Relaxed structures from a DFT study of an O vacancy holding one H in amorphous In-Ga-Zn oxide (In:Ga:Zn = 2:3:1)

They can include metastable forms and reference structures, such as a clean host or a free molecule. Learned potentials proposed many of the starting structures, and made any amorphous part.

A periodic cell (Ga36HIn24O101Zn12, charge +1), relaxed in r2SCAN:
174
Lattice="12.9451 0 0 0 12.9451 0 0 0 12.9451" pbc="T T T"
O 11.78 5.175 0.064
In 0.063 3.373 0.215
O 0.359 1.255 0.348
In 2.864 5.707 0.256
O 10.28 9.198 0.27
Ga 12.719 6.776 0.441
O 5.67 0.113 0.476
O 0.69 11.512 0.509
In 7.747 0.251 0.614
O 7.043 3.388 0.628
O 9.31 1.752 0.95
Zn 5.234 3.33 0.963
O 6.405 6.438 0.964
O 1.706 4.112 1.117
O 1.405 6.888 1.405
O 12.934 9.218 1.399
O 6.854 9.299 1.406
In 1.965 0.685 1.523
In 11.168 1.118 1.74
O 3.908 2.145 1.676
O 4.185 4.829 1.684
In 8.041 7.594 1.707
O 3.126 9.411 1.834
O 8.869 5.286 1.89
O 11.594 7.045 1.917
Ga 11 8.879 1.947
O 8.443 11.753 1.944
O 11.849 3.073 2.023
Ga 8.068 2.746 2.063
Ga 12.86 11.16 2.212
In 10.891 5.054 2.324
Ga 1.479 8.654 2.436
In 5.177 0.567 2.521
O 7.115 1.252 2.491
Ga 2.865 3.557 2.471
O 11.127 10.674 2.538
Ga 7.132 10.624 2.627
O 12.799 0.029 2.741
Zn 5.506 5.92 2.746
O 3.167 12.547 2.839
O 9.478 8.421 2.917
Ga 3.734 10.739 3.009
O 5.484 11.37 3.038
O 1.813 2.088 3.24
Zn 0.928 5.914 3.219
O 1.139 10.378 3.34
O 6.464 4.214 3.484
O 8.998 3.354 3.56
O 10.442 0.773 3.716
Zn 0.102 3.04 3.65
Ga 8.194 5.114 3.724
O 7.288 6.771 3.71
In 9.691 11.738 3.659
O 2.312 4.701 3.858
O 12.351 4.869 3.872
O 1.19 7.683 3.968
O 8.159 10.439 4.182
O 4.887 1.633 4.439
O 4.608 6.583 4.366
O 9.818 5.891 4.502
Ga 12.357 0.181 4.601
Ga 9.646 7.75 4.597
In 2.79 0.89 4.785
Ga 5.647 3.325 4.836
O 3.322 10.238 4.777
In 9.295 1.95 5.087
Ga 3.355 5.514 5.127
O 11.261 8.595 5.069
Ga 1.55 10.77 5.086
O 12.57 1.915 5.185
O 11.225 11.798 5.228
O 1.123 12.535 5.284
O 7.972 0.384 5.422
Ga 0.107 8.04 5.392
O 5.915 9.206 5.5
In 6.174 7.15 5.621
In 11.347 5.056 5.819
Ga 7.549 10.006 5.836
O 4.366 4.14 5.87
O 8.456 8.123 5.998
Ga 4.689 10.623 6
O 4.002 12.547 6.032
In 5.929 0.706 6.174
O 6.83 2.802 6.187
O 10.122 3.399 6.299
O 12.762 6.557 6.331
O 0.629 9.659 6.252
In 11.333 10.205 6.419
O 6.356 11.493 6.408
O 2.36 1.994 6.619
O 2.524 6.282 6.568
Ga 0.542 2.364 6.732
O 7.418 5.574 6.674
O 0.061 4.104 6.942
O 8.944 10.759 6.942
Ga 8.466 12.583 7.055
O 9.92 0.732 7.327
Ga 8.631 6.788 7.388
Ga 1.036 5.598 7.48
Zn 3.682 3.345 7.577
Ga 6.812 4.05 7.582
O 10.296 6.056 7.555
Zn 3.106 0.39 7.714
O 5.428 7.285 7.698
O 4.841 1.518 7.849
O 4.341 10.242 7.826
Zn 3.702 6.61 8.065
O 12.914 1.485 8.222
In 9.957 2.728 8.22
O 11.005 9.426 8.227
O 7.204 0.054 8.379
Zn 5.778 11.455 8.374
O 2.081 11.883 8.433
In 2.411 9.848 8.529
O 5.251 4.383 8.564
H 11.977 11.751 8.561
O 2.434 4.658 8.666
O 8.034 3.309 8.839
O 8.139 7.815 8.799
Zn 0.421 12.614 8.804
In 9.006 9.717 8.911
Zn 10.696 12.782 8.894
Ga 11.367 5.959 9.03
O 0.209 6.326 9.029
O 2.981 7.953 9.284
In 6.133 8.369 9.26
O 6.995 10.318 9.375
O 11.234 4.095 9.46
O 0.605 9.33 9.469
Ga 4.992 1.387 9.683
O 3.166 1.596 9.75
Ga 11.846 9.773 9.827
O 10.504 1.474 9.878
In 12.432 2.377 10.025
O 9.566 11.597 9.95
In 7.584 12.312 10.334
Ga 5.254 4.418 10.407
Ga 2.164 4.493 10.469
In 1.261 7.597 10.477
O 5.358 12.669 10.462
Ga 7.783 2.771 10.617
O 10.211 9.152 10.627
O 0.475 0.409 10.706
O 5.923 2.676 10.677
O 10.617 6.297 10.697
O 1.218 3.015 11.142
Ga 2.095 1.29 11.153
O 6.343 5.594 11.277
O 6.232 8.464 11.324
O 8.122 1.128 11.414
O 3.747 4.484 11.431
Ga 10.702 4.556 11.38
O 12.163 10.827 11.406
O 8.932 3.942 11.502
O 1.454 5.835 11.578
Zn 10.02 1.512 11.889
O 11.445 2.877 11.876
Ga 10.299 7.779 11.87
O 12.427 7.965 11.975
O 1.918 9.169 11.962
In 9.982 10.912 12.083
O 7.891 11.382 12.21
Ga 4.549 12.382 12.169
Ga 5.707 7.028 12.293
Ga 12.718 12.625 12.27
O 2.929 0.319 12.466
Zn 6.553 9.967 12.536
O 4.611 10.56 12.459
Ga 0.29 9.739 12.562
O 8.85 7.019 12.722
O 3.974 7.434 12.716
In 7.879 5.165 12.843
O 10.911 12.813 12.774
Ga 3.467 9.211 12.921

A periodic cell (Ga36HIn24O101Zn12, charge +1), relaxed in HSE06:
174
Lattice="12.9451 0 0 0 12.9451 0 0 0 12.9451" pbc="T T T"
O 11.8 5.168 0.065
In 0.059 3.358 0.224
In 2.848 5.702 0.235
O 10.284 9.208 0.246
O 0.403 1.257 0.363
Ga 12.721 6.782 0.429
O 5.666 0.08 0.497
O 0.677 11.498 0.497
In 7.736 0.238 0.616
O 7.044 3.41 0.646
O 9.297 1.729 0.949
Zn 5.234 3.346 0.974
O 6.421 6.43 0.982
O 1.699 4.114 1.115
O 1.404 6.885 1.383
O 12.93 9.207 1.374
O 6.86 9.298 1.422
In 2.023 0.737 1.511
O 3.908 2.154 1.686
O 4.174 4.844 1.67
In 8.04 7.598 1.703
In 11.137 1.114 1.761
O 3.123 9.41 1.814
O 8.892 5.246 1.885
O 11.59 7.044 1.893
Ga 10.997 8.871 1.921
O 11.831 3.056 2.013
O 8.427 11.756 1.953
Ga 8.07 2.732 2.053
Ga 12.856 11.168 2.191
In 10.909 5.059 2.291
Ga 1.472 8.655 2.407
In 5.177 0.564 2.532
O 7.096 1.253 2.465
Ga 2.862 3.58 2.47
O 11.138 10.648 2.541
Ga 7.12 10.629 2.635
O 12.748 0.024 2.738
Zn 5.503 5.913 2.767
O 3.165 12.558 2.824
O 9.482 8.404 2.902
Ga 3.716 10.744 2.987
O 5.468 11.366 3.029
O 1.818 2.103 3.24
Zn 0.938 5.915 3.218
O 1.154 10.39 3.292
O 6.447 4.228 3.514
Zn 0.08 3.02 3.644
O 8.957 3.325 3.571
In 9.701 11.712 3.635
O 10.397 0.756 3.718
Ga 8.201 5.094 3.707
O 7.32 6.766 3.701
O 12.347 4.862 3.84
O 2.343 4.733 3.854
O 1.168 7.696 3.939
O 8.158 10.445 4.179
O 4.887 1.628 4.437
O 4.65 6.569 4.424
O 9.813 5.869 4.507
Ga 12.349 0.161 4.599
Ga 9.619 7.724 4.582
In 2.773 0.893 4.776
O 3.31 10.239 4.751
Ga 5.636 3.321 4.854
Ga 1.536 10.753 5.046
In 9.284 1.94 5.091
O 11.229 8.553 5.083
O 12.569 1.889 5.179
Ga 3.379 5.503 5.152
O 11.202 11.792 5.22
O 1.116 12.514 5.258
Ga 0.085 8.016 5.369
O 7.94 0.416 5.462
O 5.906 9.217 5.49
In 6.239 7.174 5.615
In 11.355 5.044 5.803
Ga 7.522 10.038 5.825
O 4.33 4.098 5.876
O 8.435 8.098 5.99
Ga 4.662 10.636 5.979
O 3.981 12.555 5.997
In 5.902 0.711 6.18
O 6.798 2.805 6.211
O 0.574 9.658 6.176
O 10.134 3.375 6.294
O 12.798 6.521 6.294
In 11.353 10.187 6.376
O 6.324 11.507 6.387
O 2.336 1.961 6.606
O 2.546 6.272 6.601
Ga 0.53 2.353 6.731
O 7.413 5.58 6.715
O 0.053 4.093 6.896
O 8.896 10.76 6.943
Ga 8.449 12.588 7.068
O 9.903 0.724 7.348
Ga 8.663 6.773 7.381
Ga 1.046 5.555 7.491
O 10.325 6.046 7.542
Zn 3.655 3.35 7.611
Ga 6.811 4.043 7.602
Zn 3.114 0.38 7.683
O 5.513 7.373 7.72
O 4.287 10.292 7.792
O 4.828 1.472 7.872
Zn 3.71 6.958 7.922
O 12.894 1.506 8.233
In 9.967 2.721 8.216
O 11.011 9.515 8.21
O 7.193 0.006 8.401
Zn 5.807 11.386 8.354
O 2.105 11.948 8.542
O 5.258 4.356 8.58
H 11.989 11.761 8.609
O 2.308 4.509 8.652
In 2.449 9.948 8.682
O 8.053 3.298 8.839
O 8.246 7.798 8.817
Zn 0.419 12.653 8.837
In 9.028 9.741 8.894
Zn 10.683 12.791 8.913
Ga 11.373 5.946 9.03
O 0.205 6.344 9.003
O 2.979 8.031 9.32
In 6.281 8.285 9.345
O 7.014 10.276 9.388
O 11.241 4.092 9.464
O 0.602 9.339 9.458
Ga 4.993 1.381 9.704
O 3.195 1.673 9.82
Ga 11.853 9.806 9.816
O 10.512 1.494 9.881
In 12.435 2.388 10.039
O 9.555 11.6 9.965
In 7.574 12.304 10.348
Ga 5.256 4.407 10.412
Ga 2.162 4.465 10.458
In 1.24 7.597 10.455
O 5.364 12.673 10.492
Ga 7.798 2.764 10.615
O 10.23 9.154 10.605
O 0.476 0.433 10.732
O 5.944 2.675 10.678
O 10.629 6.289 10.698
Ga 2.098 1.306 11.177
O 1.2 3.018 11.175
O 6.335 5.593 11.29
O 8.128 1.121 11.412
O 3.743 4.49 11.418
Ga 10.703 4.551 11.382
O 6.272 8.432 11.377
O 12.161 10.837 11.399
O 8.93 3.95 11.504
O 1.476 5.844 11.539
Zn 10.025 1.503 11.892
O 11.443 2.879 11.885
Ga 10.3 7.784 11.851
O 1.916 9.18 11.938
O 12.431 7.962 11.961
In 9.993 10.918 12.065
O 7.904 11.381 12.213
Ga 4.55 12.372 12.178
Ga 5.697 7.006 12.326
Ga 12.728 12.642 12.29
O 4.608 10.545 12.436
O 2.939 0.316 12.471
Ga 0.287 9.741 12.545
Zn 6.555 9.97 12.557
O 8.874 7.009 12.739
O 3.971 7.428 12.725
In 7.889 5.166 12.847
O 10.923 12.815 12.788
Ga 3.459 9.204 12.905

A periodic cell (Ga36HIn24O101Zn12, charge -1), relaxed in r2SCAN:
174
Lattice="12.9451 0 0 0 12.9451 0 0 0 12.9451" pbc="T T T"
O 11.818 5.132 0.034
Ga 3.5 9.179 0.049
In 0.116 3.32 0.129
In 2.878 5.69 0.237
O 10.26 9.155 0.307
O 0.305 1.199 0.364
Ga 12.796 6.718 0.376
O 5.712 0.078 0.531
O 0.647 11.487 0.51
In 7.779 0.214 0.658
O 7.056 3.351 0.664
Zn 5.239 3.282 0.94
O 9.304 1.714 0.98
O 6.439 6.403 0.992
O 1.683 4.145 1.133
In 2.056 0.703 1.368
O 1.441 6.892 1.411
O 0.005 9.218 1.449
O 6.864 9.255 1.452
O 3.885 2.11 1.611
In 11.196 1.106 1.709
O 4.205 4.789 1.669
In 8.079 7.568 1.699
O 8.9 5.247 1.903
O 11.631 7.012 1.851
O 3.152 9.389 1.9
O 11.863 3.063 1.976
Ga 11.035 8.84 1.962
O 8.405 11.702 1.992
Ga 8.08 2.703 2.1
In 10.942 5.027 2.231
Ga 12.892 11.153 2.255
O 7.109 1.226 2.532
Ga 2.857 3.559 2.456
Ga 1.489 8.657 2.474
In 5.174 0.541 2.556
O 11.156 10.625 2.596
O 12.743 0.011 2.744
Zn 5.513 5.912 2.744
Ga 7.08 10.587 2.681
O 3.152 12.577 2.83
O 9.503 8.377 2.914
Ga 3.635 10.755 3.107
O 5.431 11.338 3.077
O 1.8 2.103 3.181
Zn 0.926 5.903 3.194
O 1.228 10.421 3.377
O 6.468 4.245 3.497
Zn 0.085 3.029 3.601
O 8.979 3.321 3.601
O 10.404 0.76 3.696
Ga 8.221 5.091 3.737
O 7.347 6.782 3.737
In 9.688 11.699 3.663
O 12.339 4.866 3.844
O 2.348 4.734 3.855
O 1.131 7.671 3.974
O 8.146 10.391 4.214
O 4.856 1.688 4.411
O 4.637 6.615 4.362
Ga 12.289 0.192 4.58
O 9.787 5.871 4.558
Ga 9.537 7.72 4.608
In 2.752 0.91 4.74
Ga 5.634 3.357 4.838
O 3.274 10.28 4.9
In 9.323 1.923 5.13
O 12.509 1.94 5.145
Ga 3.372 5.561 5.134
O 11.141 8.542 5.111
Ga 1.502 10.819 5.231
O 1.069 12.595 5.212
O 11.157 11.82 5.266
O 7.935 0.398 5.434
Ga 0.01 8.033 5.373
O 5.854 9.249 5.539
In 6.207 7.184 5.63
In 11.337 5.059 5.813
O 4.367 4.186 5.872
Ga 7.494 10.032 5.872
O 8.379 8.105 6.042
O 4.027 12.62 6.01
O 0.421 9.673 6.149
Ga 4.637 10.679 6.119
In 5.899 0.759 6.196
O 6.81 2.814 6.182
O 10.114 3.4 6.332
O 12.76 6.549 6.336
In 11.254 10.185 6.428
O 6.355 11.529 6.442
O 2.335 2.04 6.549
O 2.524 6.354 6.574
Ga 0.52 2.384 6.678
O 7.405 5.57 6.722
O 0.05 4.119 6.887
O 8.916 10.752 6.972
Ga 8.425 12.582 7.058
O 9.878 0.74 7.322
Ga 8.628 6.766 7.439
Ga 1.057 5.572 7.482
Zn 3.686 3.421 7.582
Ga 6.82 4.026 7.607
O 10.302 6.05 7.596
Zn 3.03 0.439 7.672
O 5.404 7.393 7.659
O 1.866 11.807 7.792
O 4.827 1.608 7.883
Zn 3.543 7.287 7.858
O 4.354 10.369 7.97
O 12.828 1.488 8.133
In 10.02 2.713 8.261
O 10.977 9.375 8.251
O 7.213 0.069 8.42
Zn 5.827 11.503 8.431
H 11.858 11.691 8.403
Zn 0.299 12.569 8.408
O 5.278 4.381 8.575
O 2.317 4.515 8.624
O 8.046 3.257 8.842
O 8.095 7.792 8.834
In 8.998 9.677 8.945
Zn 10.666 12.743 8.875
Ga 11.411 5.917 9.048
O 0.256 6.333 9.035
In 6.086 8.402 9.287
In 2.599 10.389 9.274
O 3.137 8.222 9.447
O 7.016 10.315 9.429
O 11.287 4.048 9.465
O 0.629 9.365 9.48
O 3.057 1.102 9.69
Ga 4.894 1.325 9.714
Ga 11.852 9.689 9.847
O 10.576 1.415 9.876
O 9.572 11.564 9.969
In 12.566 2.227 10.066
Ga 5.205 4.41 10.397
Ga 2.052 4.538 10.439
In 1.338 7.67 10.442
In 7.615 12.303 10.37
O 5.436 12.655 10.532
O 0.439 0.202 10.607
Ga 7.723 2.751 10.612
O 5.845 2.644 10.689
O 10.646 6.244 10.712
O 10.197 9.096 10.653
Ga 2.308 12.668 10.682
O 1.039 3.217 11.129
Ga 10.725 4.469 11.345
O 6.323 5.511 11.339
O 6.318 8.393 11.346
O 8.115 1.129 11.428
O 3.676 4.543 11.364
O 12.13 10.762 11.43
O 8.914 3.918 11.468
O 1.462 5.958 11.597
Zn 10.011 1.461 11.857
O 11.397 2.8 11.903
Ga 10.335 7.727 11.898
O 12.418 7.971 11.991
O 1.937 9.154 12.048
In 10.001 10.859 12.092
O 7.921 11.356 12.245
Ga 4.652 12.263 12.235
Ga 5.735 6.984 12.315
Ga 12.691 12.605 12.251
O 2.96 0.018 12.442
O 4.719 10.446 12.506
Ga 0.285 9.721 12.598
Zn 6.641 9.888 12.563
O 8.869 6.966 12.726
O 4.022 7.413 12.774
O 10.879 12.773 12.767
In 7.904 5.112 12.857

A periodic cell (Ga36HIn24O101Zn12, charge -1), relaxed in HSE06:
174
Lattice="12.9451 0 0 0 12.9451 0 0 0 12.9451" pbc="T T T"
O 11.835 5.127 0.041
Ga 3.49 9.169 0.035
In 0.117 3.308 0.129
In 2.861 5.691 0.224
O 10.257 9.165 0.291
O 0.35 1.201 0.378
Ga 12.787 6.728 0.378
O 5.711 0.055 0.542
O 0.631 11.472 0.499
In 7.769 0.206 0.663
O 7.06 3.372 0.683
Zn 5.24 3.314 0.947
O 9.291 1.698 0.987
O 6.457 6.403 1.006
O 1.69 4.134 1.116
In 2.118 0.752 1.341
O 1.432 6.884 1.398
O 12.943 9.207 1.43
O 6.886 9.256 1.463
O 3.895 2.125 1.615
In 11.168 1.105 1.729
O 4.195 4.81 1.663
In 8.083 7.568 1.709
O 11.624 7.01 1.845
O 8.924 5.219 1.909
Ga 11.03 8.834 1.943
O 3.147 9.391 1.884
O 11.855 3.047 1.966
O 8.407 11.712 1.997
Ga 8.077 2.696 2.102
In 10.96 5.023 2.2
Ga 12.885 11.158 2.235
Ga 1.482 8.661 2.45
O 7.095 1.226 2.514
Ga 2.856 3.581 2.454
In 5.175 0.544 2.56
O 11.163 10.604 2.596
O 12.687 0.002 2.742
Ga 7.084 10.597 2.68
Zn 5.517 5.914 2.763
O 3.159 12.589 2.804
O 9.511 8.364 2.914
Ga 3.638 10.764 3.077
O 5.432 11.341 3.06
O 1.816 2.116 3.179
Zn 0.923 5.91 3.203
O 1.225 10.425 3.342
O 6.462 4.258 3.518
Zn 0.078 3.014 3.592
O 8.947 3.303 3.615
In 9.707 11.681 3.645
O 10.372 0.749 3.71
Ga 8.23 5.085 3.733
O 7.367 6.779 3.737
O 2.366 4.765 3.846
O 12.33 4.857 3.822
O 1.116 7.687 3.952
O 8.148 10.412 4.212
O 4.858 1.696 4.406
O 4.665 6.614 4.4
Ga 12.289 0.181 4.581
O 9.78 5.861 4.585
Ga 9.538 7.708 4.607
In 2.745 0.917 4.734
Ga 5.626 3.365 4.849
O 3.277 10.294 4.865
In 9.313 1.919 5.134
O 12.521 1.924 5.142
Ga 3.378 5.572 5.148
O 11.135 8.535 5.127
Ga 1.501 10.811 5.182
O 1.075 12.582 5.175
O 11.154 11.812 5.261
Ga 0.005 8.03 5.359
O 7.904 0.44 5.475
O 5.857 9.257 5.549
In 6.233 7.203 5.642
In 11.346 5.047 5.806
O 4.34 4.174 5.87
Ga 7.482 10.062 5.863
O 8.38 8.097 6.037
O 4.015 12.636 5.98
O 0.425 9.674 6.114
Ga 4.622 10.701 6.1
In 5.874 0.771 6.192
O 6.78 2.832 6.204
O 10.139 3.374 6.332
O 12.777 6.533 6.299
In 11.277 10.184 6.412
O 6.334 11.548 6.428
O 2.32 2.025 6.542
O 2.54 6.366 6.59
Ga 0.513 2.382 6.681
O 7.402 5.584 6.753
O 0.064 4.122 6.865
O 8.88 10.762 6.977
Ga 8.397 12.591 7.074
O 9.854 0.733 7.346
Ga 8.658 6.762 7.423
Ga 1.063 5.574 7.475
Zn 3.685 3.418 7.587
Ga 6.822 4.034 7.623
O 10.325 6.042 7.588
Zn 3.024 0.435 7.667
O 5.438 7.424 7.687
Zn 3.57 7.346 7.847
O 1.842 11.831 7.813
O 4.821 1.587 7.888
O 4.306 10.41 7.93
O 12.816 1.509 8.145
O 10.975 9.438 8.241
In 10.019 2.705 8.259
O 7.196 0.033 8.448
Zn 5.832 11.448 8.42
H 11.855 11.699 8.447
Zn 0.294 12.593 8.461
O 5.285 4.379 8.593
O 2.308 4.504 8.622
O 8.056 3.254 8.845
O 8.169 7.782 8.837
In 9.007 9.697 8.933
Zn 10.641 12.749 8.897
O 0.246 6.338 9.013
Ga 11.412 5.901 9.052
In 6.188 8.331 9.325
In 2.585 10.399 9.261
O 3.089 8.253 9.425
O 7.019 10.277 9.431
O 11.276 4.041 9.467
O 0.61 9.373 9.491
O 3.071 1.101 9.707
Ga 4.903 1.303 9.716
Ga 11.842 9.713 9.846
O 10.575 1.431 9.883
O 9.553 11.561 9.986
In 12.557 2.234 10.072
Ga 5.208 4.39 10.412
Ga 2.058 4.532 10.434
In 1.325 7.676 10.42
In 7.601 12.291 10.385
O 0.445 0.217 10.627
Ga 7.733 2.742 10.612
O 10.2 9.094 10.638
O 5.439 12.643 10.551
O 5.858 2.63 10.677
O 10.651 6.232 10.715
Ga 2.316 12.665 10.683
O 1.014 3.238 11.123
Ga 10.72 4.461 11.343
O 8.117 1.121 11.427
O 3.675 4.52 11.368
O 6.315 5.495 11.362
O 6.337 8.359 11.369
O 12.115 10.768 11.43
O 8.908 3.919 11.476
O 1.49 5.971 11.561
Zn 10.013 1.455 11.865
O 11.396 2.803 11.911
Ga 10.334 7.73 11.886
O 12.405 7.963 11.989
O 1.925 9.139 12.049
In 10.005 10.866 12.086
Ga 4.658 12.243 12.241
Ga 5.731 6.963 12.34
O 7.928 11.352 12.251
Ga 12.703 12.623 12.271
O 2.973 0.004 12.444
O 4.721 10.426 12.503
Ga 0.275 9.72 12.583
Zn 6.644 9.876 12.574
O 8.892 6.955 12.751
O 4.023 7.402 12.783
O 10.892 12.78 12.78
In 7.916 5.114 12.867

A periodic cell (Ga36In24O102Zn12), relaxed in r2SCAN:
174
Lattice="12.9451 0 0 0 12.9451 0 0 0 12.9451" pbc="T T T"
O 11.774 5.183 0.061
In 0.045 3.376 0.206
In 2.855 5.722 0.249
O 0.316 1.262 0.345
O 10.271 9.224 0.277
Ga 12.724 6.776 0.441
O 5.663 0.133 0.478
O 0.714 11.551 0.529
In 7.747 0.258 0.629
O 7.065 3.428 0.642
O 9.308 1.766 0.962
Zn 5.264 3.372 1.006
O 6.423 6.47 0.964
O 1.703 4.115 1.092
O 1.402 6.894 1.423
O 12.939 9.242 1.391
O 6.873 9.315 1.43
In 1.899 0.636 1.522
In 11.163 1.112 1.742
O 3.935 2.183 1.686
O 4.179 4.864 1.683
In 8.069 7.613 1.725
O 3.112 9.422 1.841
O 8.877 5.311 1.905
O 11.607 7.056 1.923
Ga 11.007 8.893 1.937
O 11.838 3.076 2.023
O 8.452 11.785 1.982
Ga 8.078 2.767 2.077
Ga 12.863 11.16 2.211
In 10.897 5.067 2.318
Ga 2.856 3.562 2.45
Ga 1.467 8.661 2.45
In 5.167 0.594 2.514
O 7.104 1.282 2.486
O 11.126 10.694 2.508
Ga 7.149 10.647 2.648
Zn 5.512 5.943 2.744
O 12.806 0.031 2.753
O 3.164 12.551 2.824
O 9.509 8.436 2.948
Ga 3.753 10.75 2.991
O 5.494 11.392 3.036
O 1.804 2.086 3.214
Zn 0.917 5.935 3.245
O 1.11 10.37 3.37
O 6.463 4.228 3.489
Zn 0.094 3.036 3.645
O 8.996 3.371 3.586
O 10.445 0.762 3.73
Ga 8.206 5.142 3.742
O 7.265 6.777 3.702
In 9.727 11.71 3.694
O 2.301 4.698 3.848
O 12.348 4.867 3.87
O 1.168 7.702 3.991
O 8.17 10.446 4.204
O 4.873 1.653 4.437
O 4.592 6.59 4.365
O 9.83 5.945 4.513
Ga 12.361 0.164 4.619
Ga 9.735 7.817 4.648
O 3.345 10.239 4.749
In 2.784 0.906 4.769
Ga 5.639 3.342 4.837
In 9.296 1.932 5.109
Ga 3.342 5.514 5.12
O 11.31 8.71 5.132
Ga 1.578 10.77 5.096
O 12.579 1.905 5.179
O 11.269 11.754 5.235
O 1.144 12.534 5.29
O 7.925 0.39 5.41
Ga 0.114 8.088 5.444
O 5.942 9.204 5.479
In 6.164 7.151 5.617
In 11.343 5.069 5.813
O 4.349 4.144 5.873
Ga 7.578 9.998 5.86
O 8.475 8.143 6.006
Ga 4.711 10.607 5.975
O 4.016 12.548 5.995
In 5.911 0.718 6.171
O 6.806 2.818 6.2
O 10.124 3.42 6.275
O 12.748 6.57 6.331
O 0.786 9.644 6.35
O 6.365 11.484 6.415
O 2.347 1.988 6.619
O 2.505 6.282 6.555
In 11.364 10.298 6.638
Ga 0.527 2.356 6.737
O 7.412 5.592 6.662
O 0.062 4.103 6.925
O 8.948 10.792 6.986
Ga 8.405 12.599 7.061
O 9.827 0.816 7.279
Ga 8.628 6.81 7.393
Ga 1.023 5.6 7.475
Zn 3.663 3.343 7.586
Ga 6.793 4.079 7.583
O 10.259 6.009 7.557
Zn 3.126 0.37 7.676
O 5.4 7.28 7.68
O 4.321 10.205 7.779
O 4.81 1.524 7.851
Zn 3.683 6.587 8.066
O 12.865 1.464 8.206
In 9.944 2.799 8.21
O 10.907 9.059 8.195
O 7.142 0.066 8.388
In 2.329 9.81 8.384
Zn 5.738 11.436 8.363
O 11.912 11.492 8.469
O 2.182 11.885 8.475
O 5.233 4.403 8.567
O 2.421 4.667 8.66
O 8.017 3.35 8.839
O 8.077 7.795 8.812
Zn 0.504 12.616 8.773
In 8.994 9.681 8.934
Zn 10.574 12.825 8.864
Ga 11.354 6.026 9.014
O 0.206 6.327 9.023
O 2.957 7.951 9.248
In 6.076 8.38 9.249
O 6.96 10.313 9.367
O 11.246 4.131 9.454
O 0.592 9.341 9.466
Ga 11.831 9.945 9.634
Ga 4.974 1.401 9.689
O 3.167 1.689 9.789
O 10.453 1.519 9.856
In 12.406 2.369 10.014
O 9.48 11.618 9.953
In 7.528 12.31 10.35
Ga 5.243 4.429 10.413
Ga 2.141 4.515 10.466
In 1.237 7.628 10.457
O 5.32 12.684 10.478
Ga 7.782 2.784 10.613
O 10.227 9.239 10.64
O 0.468 0.434 10.697
O 5.921 2.692 10.67
O 10.603 6.33 10.683
O 1.184 3.042 11.137
Ga 2.078 1.321 11.161
O 6.332 5.605 11.289
O 6.206 8.485 11.324
O 8.104 1.141 11.419
O 3.728 4.517 11.421
Ga 10.701 4.579 11.353
O 12.175 10.858 11.416
O 8.927 3.969 11.489
O 1.441 5.867 11.575
Ga 10.324 7.83 11.849
Zn 10.005 1.524 11.886
O 11.423 2.892 11.864
O 12.409 7.965 11.993
O 1.9 9.165 11.974
In 9.976 10.93 12.054
O 7.867 11.396 12.236
Ga 4.525 12.4 12.187
Ga 12.703 12.609 12.248
Ga 5.703 7.045 12.298
O 2.911 0.349 12.478
Ga 0.261 9.74 12.534
O 4.597 10.579 12.499
Zn 6.54 9.973 12.559
O 8.882 7.044 12.729
O 3.973 7.451 12.732
In 7.896 5.199 12.839
O 10.893 12.83 12.766
Ga 3.447 9.223 12.924
